Relaxed structures from a DFT study of Al on Ca's site paired with one Ca vacancy in Al4Ca (I4/mmm)

They can include metastable forms and reference structures, such as a clean host or a free molecule. Learned potentials proposed many of the starting structures, and made any amorphous part.

A periodic cell (Al101Ca23), relaxed in r2SCAN:
124
Lattice="0 0 -11.1918 10.8328 -10.8328 -5.5959 -10.8328 -10.8328 5.5959" pbc="T T T"
Al 8.654 -12.995 -15.514
Al 8.66 -8.738 -15.533
Al 6.456 -13.002 -14.007
Al 8.69 -10.856 -13.969
Al 6.504 -8.612 -13.968
Al 6.501 -15.155 -12.457
Al 6.512 -10.821 -12.468
Ca 4.316 -17.31 -11.197
Ca 4.31 -12.992 -11.193
Ca 8.659 -12.997 -11.193
Ca 0.035 -8.599 -11.203
Ca 4.396 -8.606 -11.199
Ca 0.029 -4.315 -11.194
Al 2.186 -10.766 -9.957
Al 6.423 -15.157 -9.914
Al 6.483 -10.819 -9.928
Al -2.169 -10.709 -9.937
Al -2.171 -6.453 -9.922
Al 2.203 -6.466 -9.922
Al 1.678 -15.152 -9.769
Al -1.679 -15.144 -9.829
Al -2.119 -17.382 -8.485
Al -4.125 -15.153 -8.521
Al 4.174 -15.133 -8.475
Al -2.1 -12.899 -8.486
Al 0.016 -19.495 -8.406
Al 2.206 -17.361 -8.434
Al 6.508 -12.993 -8.387
Al 2.191 -12.937 -8.443
Al -4.309 -10.855 -8.361
Al 8.66 -10.866 -8.418
Al 0.018 -10.798 -8.417
Al 4.326 -10.811 -8.393
Al -2.109 -8.591 -8.364
Al 2.216 -8.627 -8.404
Al 6.524 -8.62 -8.418
Al -4.349 -6.473 -8.404
Al 0.011 -6.487 -8.394
Al 4.404 -6.477 -8.404
Al -2.157 -4.312 -8.374
Al 2.189 -4.318 -8.382
Al 0.012 -2.166 -8.402
Al -1.596 -15.127 -6.976
Al 4.348 -17.274 -6.881
Al -4.186 -17.213 -6.864
Al 0.046 -17.247 -6.95
Al -4.171 -13.095 -6.862
Al 0.065 -13.002 -6.928
Al 4.315 -12.982 -6.884
Al 0.087 -8.672 -6.861
Al 4.361 -8.656 -6.869
Al 8.68 -8.738 -6.873
Al -4.302 -8.65 -6.874
Al 0.021 -4.323 -6.86
Ca 2.145 -15.134 -5.656
Ca -2.14 -19.513 -5.598
Ca 2.16 -19.468 -5.59
Ca -6.46 -15.151 -5.612
Ca 6.476 -15.125 -5.596
Ca -10.799 -10.856 -5.611
Ca -6.423 -10.862 -5.602
Ca 6.471 -10.853 -5.6
Ca -2.118 -10.784 -5.593
Ca -2.146 -6.49 -5.597
Ca 2.199 -6.484 -5.58
Al -0.057 -17.277 -4.388
Al -2.181 -15.126 -4.447
Al -0.028 -12.981 -4.379
Al -8.639 -8.703 -4.35
Al -4.231 -17.252 -4.324
Al 4.294 -17.281 -4.325
Al -8.63 -12.997 -4.325
Al -4.228 -13.044 -4.316
Al 4.25 -12.956 -4.338
Al 0.057 -8.675 -4.326
Al 4.341 -8.658 -4.337
Al -4.329 -8.648 -4.331
Al -0.003 -4.324 -4.314
Al 0.022 -19.459 -2.82
Al 2.115 -17.277 -2.8
Al 0.082 -15.139 -2.783
Al 4.306 -15.122 -2.778
Al -6.436 -12.999 -2.809
Al 2.119 -13.019 -2.779
Al -8.623 -10.843 -2.793
Al -4.29 -10.836 -2.823
Al 0.026 -10.826 -2.808
Al 4.359 -10.809 -2.814
Al -6.489 -8.642 -2.79
Al -2.14 -8.582 -2.826
Al 2.202 -8.629 -2.8
Al -4.305 -6.482 -2.793
Al 0.025 -6.494 -2.79
Al 4.433 -6.498 -2.771
Al -2.201 -4.311 -2.821
Al 2.19 -4.318 -2.812
Al 0.031 -2.159 -2.785
Al -2.124 -17.358 -2.717
Al -4.309 -15.154 -2.689
Al -2.113 -12.929 -2.706
Al -10.793 -10.831 -1.272
Al -6.447 -10.825 -1.275
Al 2.208 -10.794 -1.29
Al -2.147 -10.712 -1.272
Al 2.226 -6.467 -1.274
Al -2.146 -6.444 -1.264
Al -2.148 -2.17 -1.269
Al -6.501 -15.152 -1.237
Al -2.08 -15.151 -1.219
Al 2.177 -15.155 -1.145
Ca 0.015 -17.435 -0.081
Ca 0.015 -12.858 -0.079
Ca -4.257 -17.301 0.005
Ca -8.637 -12.99 0.017
Ca -4.239 -13.007 0.009
Ca -4.345 -8.599 -0.001
Al -6.432 -15.152 1.304
Al -10.821 -10.822 1.275
Al -6.463 -10.825 1.266
Al -6.397 -12.978 2.831
Al -8.637 -10.839 2.782
Al -6.46 -8.641 2.774
Al -8.603 -12.995 4.319
Al -8.62 -8.673 4.294
